Relaxed structures: F-43m CdSe(110) on F-43m AlP(110)

3 cells of CdSe(110) on 4 of AlP(110), with [1-1-2] along [1-10]; the film is strained by +3.2% and +3.2% in the plane and −3.0% along its normal. The learned potential PET-MAD placed the film on the substrate, for up to three pairs of terminations. DFT then relaxed up to 6 Å on each side of the interface, with the rest of the substrate held and the rest of the film rigid, and the same atoms of each slab alone.

The interface (40 Al, 33 Cd, 40 P and 33 Se atoms), relaxed in r2SCAN+rVV10:
146
Lattice="7.7267 0 0 0 10.9272 0 0 0 53.76" pbc="T T F"
P 3.858 1.223 6.574
P 7.722 1.223 6.574
P 3.858 6.686 6.574
P 7.722 6.686 6.574
Al 1.927 2.326 7.182
Al 5.791 2.326 7.182
Al 1.927 7.79 7.182
Al 5.791 7.79 7.182
Al 3.863 0.003 8.597
Al 7.726 0.003 8.597
Al 3.863 5.467 8.597
Al 7.726 5.467 8.597
P 1.93 4.099 8.691
P 5.793 4.099 8.691
P 1.93 9.562 8.691
P 5.793 9.562 8.691
P 0 1.342 10.59
P 3.863 1.342 10.59
Al 1.933 2.717 10.629
Al 5.796 2.717 10.629
P 0 6.806 10.59
P 3.863 6.806 10.59
Al 1.933 8.181 10.629
Al 5.796 8.181 10.629
Al 0 0 12.537
Al 3.863 0 12.537
P 1.932 4.098 12.537
P 5.795 4.098 12.537
Al 0 5.464 12.537
Al 3.863 5.464 12.537
P 1.932 9.561 12.537
P 5.795 9.561 12.537
P 0 1.366 14.468
P 3.863 1.366 14.468
Al 1.932 2.732 14.468
Al 5.795 2.732 14.468
P 0 6.83 14.468
P 3.863 6.83 14.468
Al 1.932 8.195 14.468
Al 5.795 8.195 14.468
Al 0 0 16.4
Al 3.863 0 16.4
P 1.932 4.098 16.4
P 5.795 4.098 16.4
Al 0 5.464 16.4
Al 3.863 5.464 16.4
P 1.932 9.561 16.4
P 5.795 9.561 16.4
P 0 1.366 18.331
P 3.863 1.366 18.331
Al 1.932 2.732 18.331
Al 5.795 2.732 18.331
P 0 6.83 18.331
P 3.863 6.83 18.331
Al 1.932 8.195 18.331
Al 5.795 8.195 18.331
Al 7.716 5.46 20.239
Al 3.88 10.922 20.225
Al 0.013 0.013 20.311
P 1.905 4.084 20.254
P 5.795 4.085 20.273
Al 3.846 5.439 20.276
P 1.949 9.559 20.291
P 5.806 9.56 20.256
P 3.894 1.454 22.113
P 7.719 6.857 22.117
Al 5.724 8.125 22.141
Al 1.915 2.712 22.176
Al 5.879 2.773 22.249
P 3.817 6.762 22.24
P 0.007 1.311 22.334
Al 1.918 8.2 22.254
Al 3.757 10.617 23.549
P 2.068 4.182 24.009
Al 0.079 5.555 24.072
P 5.652 9.418 24.081
P 5.94 4.111 24.177
Al 4.043 5.479 24.251
P 1.873 9.469 24.279
Al 7.602 10.763 24.256
Se 1.882 2.679 25.71
Cd 0.847 6.979 26.057
Cd 4.016 9.134 26.12
Cd 6.918 2.964 26.208
Se 3.725 6.524 26.418
Se 6.853 0.366 26.473
Cd 3.313 2.79 27.994
Se 3.294 10.89 28.033
Cd 5.666 6.433 28.317
Cd 0.736 10.324 28.299
Se 5.735 3.789 28.393
Se 0.298 7.658 28.501
Se 1.926 3.682 30.156
Cd 1.85 6.373 30.266
Cd 4.472 10.086 30.282
Se 6.975 0.137 30.378
Cd 7.15 2.769 30.389
Se 4.312 7.412 30.367
Se 3.128 0.096 32.389
Cd 3.186 2.788 32.39
Se 5.703 3.739 32.389
Cd 5.762 6.43 32.39
Se 0.552 7.381 32.389
Cd 0.611 10.073 32.39
Se 6.991 0.096 34.485
Cd 7.049 2.788 34.486
Se 1.84 3.739 34.485
Cd 1.898 6.43 34.486
Se 4.416 7.381 34.485
Cd 4.474 10.073 34.486
Se 3.128 0.096 36.581
Cd 3.186 2.788 36.583
Se 5.703 3.739 36.581
Cd 5.762 6.43 36.583
Se 0.552 7.381 36.581
Cd 0.611 10.073 36.583
Se 6.991 0.096 38.678
Cd 7.049 2.788 38.679
Se 1.84 3.739 38.678
Cd 1.898 6.43 38.679
Se 4.416 7.381 38.678
Cd 4.474 10.073 38.679
Se 3.128 0.096 40.774
Cd 3.186 2.788 40.775
Se 5.703 3.739 40.774
Cd 5.762 6.43 40.775
Se 0.552 7.381 40.774
Cd 0.611 10.073 40.775
Cd 7.081 2.769 42.819
Cd 1.93 6.411 42.819
Cd 4.505 10.054 42.819
Se 7.023 0.076 42.897
Se 1.872 3.718 42.897
Se 4.448 7.361 42.897
Se 3.154 0.075 44.938
Se 5.729 3.718 44.938
Se 0.578 7.36 44.938
Cd 3.217 2.765 45.059
Cd 5.793 6.407 45.059
Cd 0.642 10.05 45.059
Cd 7.444 2.504 46.502
Cd 2.293 6.147 46.502
Cd 4.868 9.789 46.502
Se 7.109 0.009 47.189
Se 1.958 3.652 47.189
Se 4.533 7.294 47.189

The strained slab of F-43m CdSe(110) alone (33 Cd and 33 Se atoms), relaxed in r2SCAN+rVV10:
66
Lattice="7.7267 0 0 0 10.9272 0 0 0 34.56" pbc="T T F"
Se 1.943 3.636 6.676
Se 4.519 7.278 6.677
Se 7.094 10.92 6.677
Cd 7.431 2.486 7.362
Cd 2.281 6.129 7.362
Cd 4.856 9.77 7.362
Cd 3.206 2.748 8.803
Cd 5.781 6.389 8.804
Cd 0.63 10.032 8.803
Se 3.139 0.06 8.924
Se 5.715 3.702 8.924
Se 0.564 7.344 8.924
Se 7.011 0.06 10.961
Cd 7.069 2.753 11.04
Se 1.86 3.703 10.961
Cd 1.918 6.396 11.04
Se 4.436 7.345 10.962
Cd 4.494 10.038 11.04
Se 3.115 0.081 13.084
Cd 3.173 2.773 13.085
Se 5.69 3.724 13.084
Cd 5.749 6.416 13.085
Se 0.539 7.366 13.084
Cd 0.598 10.058 13.085
Se 6.978 0.081 15.18
Cd 7.036 2.773 15.181
Se 1.827 3.724 15.18
Cd 1.885 6.416 15.181
Se 4.403 7.366 15.18
Cd 4.461 10.058 15.181
Se 3.115 0.081 17.276
Cd 3.173 2.773 17.278
Se 5.69 3.724 17.276
Cd 5.749 6.416 17.278
Se 0.539 7.366 17.276
Cd 0.598 10.058 17.278
Se 6.978 0.081 19.373
Cd 7.036 2.773 19.374
Se 1.827 3.724 19.373
Cd 1.885 6.416 19.374
Se 4.403 7.366 19.373
Cd 4.461 10.058 19.374
Se 3.115 0.081 21.469
Cd 3.173 2.773 21.47
Se 5.69 3.724 21.469
Cd 5.749 6.416 21.47
Se 0.539 7.366 21.469
Cd 0.598 10.058 21.47
Cd 7.068 2.754 23.514
Cd 1.917 6.397 23.514
Cd 4.492 10.039 23.514
Se 7.01 0.061 23.591
Se 1.859 3.703 23.591
Se 4.435 7.346 23.591
Se 3.141 0.06 25.633
Se 5.716 3.703 25.633
Se 0.565 7.345 25.633
Cd 3.204 2.75 25.753
Cd 5.78 6.393 25.753
Cd 0.629 10.035 25.753
Cd 7.431 2.49 27.197
Cd 2.28 6.132 27.197
Cd 4.855 9.774 27.197
Se 1.945 3.637 27.884
Se 4.52 7.279 27.884
Se 7.096 10.922 27.884
